Relaxed structures from a DFT study of cyclo[C(CC)CCHCHCHCH] adsorbed on Mo(111)

They can include metastable forms and reference structures, such as a clean host or a free molecule. Learned potentials proposed many of the starting structures, and made any amorphous part.

A slab (C8H4Mo84), relaxed in rev-vdW-DF2 with the first 42 atoms held:
96
Lattice="11.7814 0 0 -5.8907 10.203 0 0 0 25" pbc="T T F"
Mo 9.257 0.486 6
Mo 1.683 1.943 6
Mo 5.891 3.401 6
Mo -1.683 4.859 6
Mo 2.525 6.316 6
Mo 6.732 7.774 6
Mo -0.841 9.231 6
Mo 6.732 0.972 6.909
Mo -0.841 2.429 6.909
Mo 3.366 3.887 6.909
Mo 7.574 5.344 6.909
Mo 0 6.802 6.909
Mo 4.208 8.26 6.909
Mo -3.366 9.717 6.909
Mo 0 0 7.818
Mo 4.208 1.458 7.818
Mo 8.415 2.915 7.818
Mo 0.842 4.373 7.818
Mo 5.049 5.83 7.818
Mo -2.525 7.288 7.818
Mo 1.683 8.745 7.818
Mo 9.257 0.486 8.727
Mo 1.683 1.943 8.727
Mo 5.891 3.401 8.727
Mo -1.683 4.859 8.727
Mo 2.525 6.316 8.727
Mo 6.732 7.774 8.727
Mo -0.841 9.231 8.727
Mo 6.732 0.972 9.636
Mo -0.841 2.429 9.636
Mo 3.366 3.887 9.636
Mo 7.574 5.344 9.636
Mo 0 6.802 9.636
Mo 4.208 8.26 9.636
Mo -3.366 9.717 9.636
Mo 0 0 10.545
Mo 4.208 1.458 10.545
Mo 8.415 2.915 10.545
Mo 0.842 4.373 10.545
Mo 5.049 5.83 10.545
Mo -2.525 7.288 10.545
Mo 1.683 8.745 10.545
Mo 9.254 0.489 11.457
Mo 1.675 1.947 11.455
Mo 5.892 3.399 11.467
Mo -1.681 4.854 11.472
Mo 2.525 6.325 11.47
Mo 6.729 7.763 11.465
Mo -0.841 9.232 11.463
Mo 6.729 0.966 12.386
Mo -0.844 2.42 12.408
Mo 3.364 3.898 12.387
Mo 7.577 5.34 12.393
Mo 0.003 6.802 12.405
Mo 4.215 8.25 12.354
Mo -3.363 9.713 12.379
Mo 4.171 1.473 13.281
Mo 8.412 2.909 13.318
Mo 0.829 4.369 13.308
Mo 5.049 5.832 13.309
Mo -2.526 7.271 13.301
Mo 1.7 8.768 13.315
Mo 5.882 10.184 13.273
Mo 9.283 0.45 14.205
Mo 1.659 1.935 14.243
Mo 5.892 3.441 14.245
Mo 6.75 7.786 14.221
Mo -0.869 9.205 14.241
Mo -1.685 4.842 14.273
Mo 2.51 6.34 14.257
Mo 6.561 1.006 15.027
Mo 3.37 3.913 15.017
Mo 7.562 5.36 15.042
Mo 0.011 6.82 15.038
Mo -3.353 9.694 15.012
Mo -0.806 2.454 15.119
Mo 4.247 8.167 15.079
Mo 0.105 0.054 15.8
Mo 4.13 1.485 15.76
Mo 8.46 2.864 15.813
Mo 0.852 4.389 15.765
Mo 5.058 5.799 15.831
Mo -2.513 7.257 15.758
Mo 1.735 8.852 15.875
C 8.289 0.73 16.128
C 9.644 0.966 16.557
C 3.495 8.765 17.121
C 4.249 10.006 17.327
C 4.151 7.546 17.534
H 3.531 6.633 17.605
C 5.488 10.004 18.045
C 5.401 7.567 18.231
H 0.027 0.749 18.39
C 6.054 8.771 18.469
H 5.816 6.639 18.636
H -4.785 8.785 19.019

A slab (C8H4Mo84), relaxed in rev-vdW-DF2 with the first 42 atoms held:
96
Lattice="11.7814 0 0 -5.8907 10.203 0 0 0 25" pbc="T T F"
Mo 9.257 0.486 6
Mo 1.683 1.943 6
Mo 5.891 3.401 6
Mo -1.683 4.859 6
Mo 2.525 6.316 6
Mo 6.732 7.774 6
Mo -0.841 9.231 6
Mo 6.732 0.972 6.909
Mo -0.841 2.429 6.909
Mo 3.366 3.887 6.909
Mo 7.574 5.344 6.909
Mo 0 6.802 6.909
Mo 4.208 8.26 6.909
Mo -3.366 9.717 6.909
Mo 0 0 7.818
Mo 4.208 1.458 7.818
Mo 8.415 2.915 7.818
Mo 0.842 4.373 7.818
Mo 5.049 5.83 7.818
Mo -2.525 7.288 7.818
Mo 1.683 8.745 7.818
Mo 9.257 0.486 8.727
Mo 1.683 1.943 8.727
Mo 5.891 3.401 8.727
Mo -1.683 4.859 8.727
Mo 2.525 6.316 8.727
Mo 6.732 7.774 8.727
Mo -0.841 9.231 8.727
Mo 6.732 0.972 9.636
Mo -0.841 2.429 9.636
Mo 3.366 3.887 9.636
Mo 7.574 5.344 9.636
Mo 0 6.802 9.636
Mo 4.208 8.26 9.636
Mo -3.366 9.717 9.636
Mo 0 0 10.545
Mo 4.208 1.458 10.545
Mo 8.415 2.915 10.545
Mo 0.842 4.373 10.545
Mo 5.049 5.83 10.545
Mo -2.525 7.288 10.545
Mo 1.683 8.745 10.545
Mo 9.252 0.492 11.454
Mo 1.7 1.939 11.467
Mo 5.888 3.393 11.467
Mo -1.674 4.872 11.465
Mo 2.515 6.317 11.472
Mo 6.726 7.776 11.462
Mo -0.84 9.226 11.473
Mo 6.73 0.971 12.384
Mo -0.838 2.441 12.38
Mo 3.356 3.88 12.406
Mo 7.56 5.343 12.395
Mo -0.004 6.803 12.424
Mo 4.205 8.255 12.377
Mo -3.366 9.707 12.369
Mo 0.009 0.004 13.277
Mo 8.436 2.952 13.271
Mo 0.84 4.382 13.304
Mo 5.027 5.816 13.294
Mo -2.55 7.283 13.3
Mo 1.683 8.753 13.294
Mo 4.215 1.41 13.352
Mo 9.292 0.487 14.22
Mo 1.68 1.959 14.244
Mo 5.837 3.399 14.233
Mo 6.711 7.759 14.198
Mo -1.709 4.913 14.26
Mo 2.518 6.344 14.282
Mo -0.865 9.178 14.258
Mo 6.857 1.112 15.005
Mo -0.839 2.446 15
Mo 3.351 3.844 15.046
Mo 7.504 5.313 15.025
Mo 4.238 8.256 15.015
Mo 0.009 6.742 15.094
Mo -3.447 9.727 15.072
Mo 4.989 5.808 15.744
Mo 11.706 0.034 15.756
Mo 8.46 2.962 15.759
Mo 0.844 4.358 15.762
Mo 1.711 8.757 15.786
Mo 4.206 1.221 15.882
Mo -2.727 7.308 15.973
C -0.087 10.015 16.185
C -0.264 8.667 16.597
C -2.57 9.301 17.146
C -1.443 8.401 17.398
C -3.844 8.781 17.562
H -4.739 9.435 17.603
C -1.601 7.122 18.025
C -4.02 7.437 18.005
H -0.718 6.507 18.204
H 6.753 7.065 18.195
C -2.894 6.625 18.283
H -3.032 5.619 18.682
